Relaxed structures from a DFT study of CH3C(O)CHC(CH2)O adsorbed on Ni/Si-terminated NiSi(111)

They can include metastable forms and reference structures, such as a clean host or a free molecule. Learned potentials proposed many of the starting structures, and made any amorphous part.

A slab (C5H6Ni42O2Si48), relaxed in rev-vdW-DF2 with the first 51 atoms held:
103
Lattice="12.2077 0 0 -3.6401 9.4845 0 0 0 25" pbc="T T F"
Si 10.925 0.632 6
Si 5.643 3.794 6
Si 0.36 6.955 6
Ni 10.224 2.833 6.214
Ni 4.942 5.995 6.214
Ni -0.341 9.156 6.214
Si 5.426 0.475 6.349
Si 0.144 3.637 6.349
Si 7.069 6.798 6.349
Si 1.746 1.488 6.425
Si 8.671 4.65 6.425
Si 3.389 7.811 6.425
Ni 3.874 2.291 6.56
Ni -1.409 5.453 6.56
Ni 5.516 8.614 6.56
Si 8.455 1.331 6.774
Si 3.172 4.492 6.774
Si -2.11 7.654 6.774
Ni 6.365 2.25 7.511
Ni 1.083 5.412 7.511
Ni 8.008 8.573 7.511
Ni -0.119 1.743 7.78
Ni 6.806 4.905 7.78
Ni 1.523 8.066 7.78
Si 9.998 2.662 8.517
Si 4.716 5.824 8.517
Si -0.567 8.985 8.517
Ni 2.372 1.702 8.731
Ni 9.297 4.863 8.731
Ni 4.015 8.025 8.731
Si 6.102 0.357 8.942
Si 4.499 2.505 8.866
Si 0.82 3.518 8.942
Si -0.783 5.667 8.866
Si 7.745 6.68 8.942
Si 6.142 8.828 8.866
Ni 8.229 1.16 9.077
Ni 2.947 4.321 9.077
Ni -2.336 7.483 9.077
Si 0.603 0.2 9.291
Si 7.528 3.361 9.291
Si 2.246 6.522 9.291
Ni 10.721 1.119 10.028
Ni 5.438 4.28 10.028
Ni 0.156 7.441 10.028
Ni 4.236 0.612 10.296
Ni -1.046 3.773 10.296
Ni 5.879 6.934 10.296
Si 2.147 1.531 11.033
Si 9.072 4.692 11.033
Si 3.789 7.854 11.033
Ni 6.715 0.573 11.246
Ni 1.452 3.713 11.229
Ni 8.299 6.909 11.308
Si 8.857 1.281 11.417
Si 3.59 4.46 11.436
Si -0.082 5.532 11.443
Si -1.755 7.63 11.427
Si 5.173 2.362 11.481
Si 6.889 8.76 11.503
Ni 0.441 0.03 11.637
Ni 7.325 3.131 11.62
Ni 2.057 6.299 11.568
Si 6.649 5.305 11.691
Si 1.386 8.529 11.708
Si -0.319 2.239 11.753
Ni 9.777 3.076 12.465
Ni -0.755 9.387 12.512
Ni 4.528 6.233 12.563
Ni -1.95 5.721 12.767
Ni 5.01 8.863 12.844
Ni 3.272 2.5 12.896
Si 6.476 7.072 13.503
Si 1.254 3.438 13.601
Si 6.596 0.114 13.653
Ni 5.741 2.353 13.721
Ni 0.47 5.592 13.701
Ni 1.24 8.015 13.828
Ni 7.621 8.958 13.836
Si 1.274 0.793 13.923
Ni -0.583 2.018 13.925
Ni 6.516 4.82 13.879
Si -0.983 7.446 13.944
Si 9.549 1.166 14.008
Si 4.294 4.277 14.003
Si 2.625 6.203 13.95
Si 7.891 2.958 14.052
Si 4.221 0.747 14.199
Si -1.259 4.134 14.345
Si 8.769 5.282 14.433
C -1.84 8.156 15.619
C 2.045 0.202 15.653
O 3.479 0.441 15.673
C 8.965 7.675 15.748
O 8.832 6.331 15.794
C 7.794 8.423 15.888
H 6.916 7.855 16.208
H 7.843 9.439 16.26
H -1.241 7.655 16.407
C 1.539 0.968 16.875
H 0.454 1.12 16.891
H 2.006 1.963 16.869
H 1.841 0.452 17.801

A slab (C5H6Ni42O2Si48), relaxed in rev-vdW-DF2 with the first 51 atoms held:
103
Lattice="12.2077 0 0 -3.6401 9.4845 0 0 0 25" pbc="T T F"
Si 10.925 0.632 6
Si 5.643 3.794 6
Si 0.36 6.955 6
Ni 10.224 2.833 6.214
Ni 4.942 5.995 6.214
Ni -0.341 9.156 6.214
Si 5.426 0.475 6.349
Si 0.144 3.637 6.349
Si 7.069 6.798 6.349
Si 1.746 1.488 6.425
Si 8.671 4.65 6.425
Si 3.389 7.811 6.425
Ni 3.874 2.291 6.56
Ni -1.409 5.453 6.56
Ni 5.516 8.614 6.56
Si 8.455 1.331 6.774
Si 3.172 4.492 6.774
Si -2.11 7.654 6.774
Ni 6.365 2.25 7.511
Ni 1.083 5.412 7.511
Ni 8.008 8.573 7.511
Ni -0.119 1.743 7.78
Ni 6.806 4.905 7.78
Ni 1.523 8.066 7.78
Si 9.998 2.662 8.517
Si 4.716 5.824 8.517
Si -0.567 8.985 8.517
Ni 2.372 1.702 8.731
Ni 9.297 4.863 8.731
Ni 4.015 8.025 8.731
Si 6.102 0.357 8.942
Si 4.499 2.505 8.866
Si 0.82 3.518 8.942
Si -0.783 5.667 8.866
Si 7.745 6.68 8.942
Si 6.142 8.828 8.866
Ni 8.229 1.16 9.077
Ni 2.947 4.321 9.077
Ni -2.336 7.483 9.077
Si 0.603 0.2 9.291
Si 7.528 3.361 9.291
Si 2.246 6.522 9.291
Ni 10.721 1.119 10.028
Ni 5.438 4.28 10.028
Ni 0.156 7.441 10.028
Ni 4.236 0.612 10.296
Ni -1.046 3.773 10.296
Ni 5.879 6.934 10.296
Si 2.147 1.531 11.033
Si 9.072 4.692 11.033
Si 3.789 7.854 11.033
Ni 1.458 3.728 11.198
Ni 6.702 0.568 11.337
Ni 8.355 6.883 11.3
Si 8.848 1.358 11.412
Si 3.597 4.52 11.429
Si -1.693 7.638 11.434
Si 6.864 8.711 11.364
Si 5.188 2.375 11.465
Si -0.105 5.519 11.508
Ni 0.424 0.011 11.564
Ni 7.332 3.167 11.617
Ni 2.037 6.318 11.583
Si -0.293 2.24 11.771
Si 6.581 5.385 11.783
Si 1.315 8.518 11.766
Ni -0.774 9.457 12.531
Ni 9.741 3.117 12.621
Ni 4.452 6.31 12.619
Ni 5 8.877 12.682
Ni 3.265 2.641 12.819
Ni -2.009 5.749 12.885
Ni 5.715 2.735 13.634
Si 1.278 3.482 13.598
Ni 7.466 8.786 13.568
Ni 0.411 5.7 13.748
Si 8.153 6.543 13.687
Si 0.982 0.035 13.946
Si 9.644 1.057 13.916
Ni -0.437 1.847 13.944
Si 3.143 9.265 13.896
Si 4.357 0.957 13.997
Si 7.896 3.605 14.016
Ni 6.299 5.186 13.975
Si 2.528 6.386 13.971
Si -1.082 7.566 14.047
Ni 1.128 8.196 13.981
Si 4.151 4.428 14.076
Si -1.055 4.039 14.274
Si 5.779 7.432 14.276
O 7.178 0.66 15.273
C 8.485 1.242 15.486
C 8.29 2.745 15.721
O 5.239 7.731 15.846
H 9.213 3.192 16.131
H 7.468 2.924 16.434
C 9.194 0.519 16.595
C 5.726 8.669 16.733
H 9.644 1.144 17.37
H 7.303 7.461 17.519
C 6.435 8.036 17.885
H 5.767 7.322 18.393
H 6.782 8.783 18.608

A slab (C5H6Ni42O2Si48), relaxed in rev-vdW-DF2 with the first 51 atoms held:
103
Lattice="12.2077 0 0 -3.6401 9.4845 0 0 0 25" pbc="T T F"
Si 10.925 0.632 6
Si 5.643 3.794 6
Si 0.36 6.955 6
Ni 10.224 2.833 6.214
Ni 4.942 5.995 6.214
Ni -0.341 9.156 6.214
Si 5.426 0.475 6.349
Si 0.144 3.637 6.349
Si 7.069 6.798 6.349
Si 1.746 1.488 6.425
Si 8.671 4.65 6.425
Si 3.389 7.811 6.425
Ni 3.874 2.291 6.56
Ni -1.409 5.453 6.56
Ni 5.516 8.614 6.56
Si 8.455 1.331 6.774
Si 3.172 4.492 6.774
Si -2.11 7.654 6.774
Ni 6.365 2.25 7.511
Ni 1.083 5.412 7.511
Ni 8.008 8.573 7.511
Ni -0.119 1.743 7.78
Ni 6.806 4.905 7.78
Ni 1.523 8.066 7.78
Si 9.998 2.662 8.517
Si 4.716 5.824 8.517
Si -0.567 8.985 8.517
Ni 2.372 1.702 8.731
Ni 9.297 4.863 8.731
Ni 4.015 8.025 8.731
Si 6.102 0.357 8.942
Si 4.499 2.505 8.866
Si 0.82 3.518 8.942
Si -0.783 5.667 8.866
Si 7.745 6.68 8.942
Si 6.142 8.828 8.866
Ni 8.229 1.16 9.077
Ni 2.947 4.321 9.077
Ni -2.336 7.483 9.077
Si 0.603 0.2 9.291
Si 7.528 3.361 9.291
Si 2.246 6.522 9.291
Ni 10.721 1.119 10.028
Ni 5.438 4.28 10.028
Ni 0.156 7.441 10.028
Ni 4.236 0.612 10.296
Ni -1.046 3.773 10.296
Ni 5.879 6.934 10.296
Si 2.147 1.531 11.033
Si 9.072 4.692 11.033
Si 3.789 7.854 11.033
Ni 6.686 0.568 11.234
Ni 1.461 3.743 11.259
Ni 8.335 6.889 11.335
Si 8.813 1.345 11.367
Si 3.608 4.537 11.447
Si -1.7 7.639 11.427
Si 6.814 8.711 11.365
Si 5.182 2.381 11.472
Si -0.1 5.531 11.496
Ni 0.422 0.003 11.558
Ni 7.323 3.173 11.572
Ni 2.029 6.321 11.6
Si -0.255 2.232 11.71
Si 6.553 5.373 11.825
Si 1.348 8.533 11.781
Ni -0.749 9.437 12.521
Ni 9.76 3.069 12.551
Ni 4.463 6.322 12.657
Ni 3.317 2.619 12.848
Ni 4.929 8.932 12.756
Ni -2.009 5.72 12.851
Ni 7.51 8.701 13.499
Ni 5.817 2.556 13.677
Si 1.287 3.462 13.681
Si 8.148 6.474 13.706
Si 9.774 1.037 13.777
Ni -0.294 1.75 13.847
Ni 0.381 5.607 13.782
Si 6.687 0.234 13.935
Si -2.617 9.371 13.945
Si 7.919 3.418 14.037
Ni 6.343 5.109 14.049
Si 2.521 6.351 13.978
Si -1.033 7.498 14.016
Ni 1.15 8.167 13.969
Si 4.316 0.91 14.115
Si 4.206 4.376 14.065
Si -1.214 3.984 14.253
Si 5.778 7.475 14.35
O 7.207 0.373 15.647
C 9.351 1.4 15.75
C 8.95 2.911 15.722
O 10.194 3.668 15.714
C 8.489 0.26 15.938
C 5.357 8.382 16.155
H 10.323 1.286 16.25
H 4.585 7.754 16.622
H 6.302 8.34 16.713
H 7.952 4.389 16.945
H 7.225 2.758 17.01
C 8.174 3.311 16.967
H 8.765 3.088 17.87

A slab (C5H6Ni42O2Si48), relaxed in rev-vdW-DF2 with the first 51 atoms held:
103
Lattice="12.2077 0 0 -3.6401 9.4845 0 0 0 25" pbc="T T F"
Si 10.925 0.632 6
Si 5.643 3.794 6
Si 0.36 6.955 6
Ni 10.224 2.833 6.214
Ni 4.942 5.995 6.214
Ni -0.341 9.156 6.214
Si 5.426 0.475 6.349
Si 0.144 3.637 6.349
Si 7.069 6.798 6.349
Si 1.746 1.488 6.425
Si 8.671 4.65 6.425
Si 3.389 7.811 6.425
Ni 3.874 2.291 6.56
Ni -1.409 5.453 6.56
Ni 5.516 8.614 6.56
Si 8.455 1.331 6.774
Si 3.172 4.492 6.774
Si -2.11 7.654 6.774
Ni 6.365 2.25 7.511
Ni 1.083 5.412 7.511
Ni 8.008 8.573 7.511
Ni -0.119 1.743 7.78
Ni 6.806 4.905 7.78
Ni 1.523 8.066 7.78
Si 9.998 2.662 8.517
Si 4.716 5.824 8.517
Si -0.567 8.985 8.517
Ni 2.372 1.702 8.731
Ni 9.297 4.863 8.731
Ni 4.015 8.025 8.731
Si 6.102 0.357 8.942
Si 4.499 2.505 8.866
Si 0.82 3.518 8.942
Si -0.783 5.667 8.866
Si 7.745 6.68 8.942
Si 6.142 8.828 8.866
Ni 8.229 1.16 9.077
Ni 2.947 4.321 9.077
Ni -2.336 7.483 9.077
Si 0.603 0.2 9.291
Si 7.528 3.361 9.291
Si 2.246 6.522 9.291
Ni 10.721 1.119 10.028
Ni 5.438 4.28 10.028
Ni 0.156 7.441 10.028
Ni 4.236 0.612 10.296
Ni -1.046 3.773 10.296
Ni 5.879 6.934 10.296
Si 2.147 1.531 11.033
Si 9.072 4.692 11.033
Si 3.789 7.854 11.033
Ni 6.722 0.554 11.204
Ni 8.37 6.881 11.204
Si 8.862 1.335 11.425
Ni 1.405 3.74 11.36
Si 3.574 4.499 11.423
Si -1.714 7.688 11.39
Si 5.181 2.372 11.464
Si -0.117 5.563 11.461
Si 6.799 8.682 11.52
Ni 0.368 0.006 11.579
Ni 7.316 3.173 11.578
Ni 2.039 6.302 11.553
Si -0.346 2.194 11.746
Si 6.623 5.392 11.792
Si 1.299 8.551 11.776
Ni 9.734 3.14 12.595
Ni 4.482 6.273 12.621
Ni -0.871 9.446 12.605
Ni 3.281 2.616 12.798
Ni -1.976 5.839 12.828
Ni 4.887 8.927 12.882
Si 6.516 0.374 13.592
Si 8.202 6.645 13.596
Ni 5.724 2.569 13.696
Ni 0.577 5.784 13.677
Si 2.646 6.987 13.69
Ni 7.328 8.868 13.754
Si 0.881 0.102 13.943
Ni -0.554 1.863 13.923
Si 1.326 3.263 13.879
Si 9.44 1.241 14.031
Si 7.839 3.257 13.977
Ni 6.412 5.055 13.989
Ni 1.008 8.406 13.968
Si -1.067 4.13 14.085
Si 4.245 4.311 14.074
Si -1.129 7.497 14.221
Si 4.122 1.062 14.269
Si 5.853 7.237 14.323
O 3.279 4.576 15.422
C 1.902 4.15 15.585
O -1.141 4.483 15.763
C 1.092 5.43 15.757
C -0.297 5.567 15.895
C -0.989 6.867 16.106
H 1.676 6.266 16.156
H 2.419 2.305 16.597
H -1.975 6.726 16.567
H -0.386 7.591 16.67
C 1.822 3.214 16.781
H 0.779 2.919 16.965
H 2.22 3.715 17.679

A slab (C5H6Ni42O2Si48), relaxed in rev-vdW-DF2 with the first 51 atoms held:
103
Lattice="12.2077 0 0 -3.6401 9.4845 0 0 0 25" pbc="T T F"
Si 10.925 0.632 6
Si 5.643 3.794 6
Si 0.36 6.955 6
Ni 10.224 2.833 6.214
Ni 4.942 5.995 6.214
Ni -0.341 9.156 6.214
Si 5.426 0.475 6.349
Si 0.144 3.637 6.349
Si 7.069 6.798 6.349
Si 1.746 1.488 6.425
Si 8.671 4.65 6.425
Si 3.389 7.811 6.425
Ni 3.874 2.291 6.56
Ni -1.409 5.453 6.56
Ni 5.516 8.614 6.56
Si 8.455 1.331 6.774
Si 3.172 4.492 6.774
Si -2.11 7.654 6.774
Ni 6.365 2.25 7.511
Ni 1.083 5.412 7.511
Ni 8.008 8.573 7.511
Ni -0.119 1.743 7.78
Ni 6.806 4.905 7.78
Ni 1.523 8.066 7.78
Si 9.998 2.662 8.517
Si 4.716 5.824 8.517
Si -0.567 8.985 8.517
Ni 2.372 1.702 8.731
Ni 9.297 4.863 8.731
Ni 4.015 8.025 8.731
Si 6.102 0.357 8.942
Si 4.499 2.505 8.866
Si 0.82 3.518 8.942
Si -0.783 5.667 8.866
Si 7.745 6.68 8.942
Si 6.142 8.828 8.866
Ni 8.229 1.16 9.077
Ni 2.947 4.321 9.077
Ni -2.336 7.483 9.077
Si 0.603 0.2 9.291
Si 7.528 3.361 9.291
Si 2.246 6.522 9.291
Ni 10.721 1.119 10.028
Ni 5.438 4.28 10.028
Ni 0.156 7.441 10.028
Ni 4.236 0.612 10.296
Ni -1.046 3.773 10.296
Ni 5.879 6.934 10.296
Si 2.147 1.531 11.033
Si 9.072 4.692 11.033
Si 3.789 7.854 11.033
Ni 8.36 6.879 11.216
Ni 6.689 0.565 11.303
Ni 1.44 3.732 11.26
Si 8.857 1.341 11.393
Si 5.169 2.396 11.424
Si 3.575 4.517 11.405
Si -0.105 5.538 11.441
Si -1.713 7.672 11.38
Si 6.822 8.7 11.473
Ni 0.389 0.004 11.576
Ni 7.313 3.169 11.563
Ni 2.034 6.359 11.621
Si -0.323 2.221 11.794
Si 6.6 5.386 11.787
Si 1.318 8.546 11.827
Ni 9.765 3.133 12.55
Ni 4.462 6.291 12.556
Ni -0.833 9.449 12.611
Ni 3.295 2.606 12.806
Ni -2.001 5.727 12.816
Ni 4.908 8.927 12.782
Si 1.266 3.375 13.643
Si 8.194 6.627 13.609
Ni 5.741 2.587 13.654
Ni 0.448 5.612 13.661
Ni 7.346 8.851 13.715
Si 0.893 0.101 13.936
Si 7.877 3.291 13.918
Si -1.177 7.497 13.907
Si 6.952 0.674 14.004
Si 9.495 1.233 13.974
Ni -0.534 1.868 13.997
Si 4.234 4.352 14.02
Ni 6.418 5.062 13.985
Ni 0.981 8.161 14.002
Si 4.26 0.968 14.132
Si 2.584 6.095 14.125
Si 5.812 7.254 14.189
Si -1.093 4.067 14.26
O 2.968 7.003 15.543
C 2.277 8.203 15.626
O 3.824 0.904 15.834
C 3.155 9.396 15.78
C 0.937 8.128 16.177
H 4.142 9.088 16.156
H 6.359 0.671 16.444
C 0.075 9.205 16.436
H 0.654 7.164 16.605
H -1.979 9.446 16.966
C -1.034 9.118 17.426
H -1.146 8.103 17.826
H 2.814 0.326 18.26
